Relaxed structures: In2Te

In In2Te, a fraction x of the In atoms was replaced by Tl. Every composition used one cell of 12 atoms with 8 of these sites, and the atoms and the lattice relaxed.

In2Te (P-3m1), relaxed in r2SCAN (VASP):
{"group": "P-3m1", "cell": {"a": 4.448, "c": 5.466}, "sites": [["In", "2d", "1/3", "2/3", 0.3282], ["Te", "1a", 0, 0, 0]]}

In2Te (P-3m1), relaxed in PBEsol (VASP):
{"group": "P-3m1", "cell": {"a": 4.326, "c": 5.496}, "sites": [["In", "2d", "1/3", "2/3", 0.3295], ["Te", "1a", 0, 0, 0]]}

Tl3In5Te4 (P3m1), relaxed in PBEsol (VASP):
{"group": "P3m1", "cell": {"a": 9.228, "c": 5.111}, "sites": [["In", "1a", 0, 0, 0.3257], ["In", "1b", "1/3", "2/3", 0.6841], ["In", "3d", 0.0201, 0.51, 0.3187], ["Te", "1c", "2/3", "1/3", 0.0428], ["Te", "3d", 0.1675, 0.335, 0.0056], ["Tl", "3d", 0.3526, 0.1763, 0.6581]]}

Tl5In3Te4 (P3m1), relaxed in PBEsol (VASP):
{"group": "P3m1", "cell": {"a": 9.34, "c": 5.121}, "sites": [["In", "3d", 0.3487, 0.1743, 0.3079], ["Te", "1a", 0, 0, 0.0432], ["Te", "3d", 0.5003, 0.0007, 0.0075], ["Tl", "1b", "1/3", "2/3", 0.343], ["Tl", "1c", "2/3", "1/3", 0.6732], ["Tl", "3d", 0.1552, 0.3105, 0.6648]]}

Tl7InTe4 (P3m1), relaxed in PBEsol (VASP):
{"group": "P3m1", "cell": {"a": 9.494, "c": 5.084}, "sites": [["In", "1a", 0, 0, 0.7088], ["Te", "1c", "2/3", "1/3", 0.0451], ["Te", "3d", 0.1668, 0.3337, 0.9764], ["Tl", "1b", "1/3", "2/3", 0.3338], ["Tl", "3d", 0.3042, 0.1521, 0.3201], ["Tl", "3d", 0.5137, 0.0274, 0.6743]]}
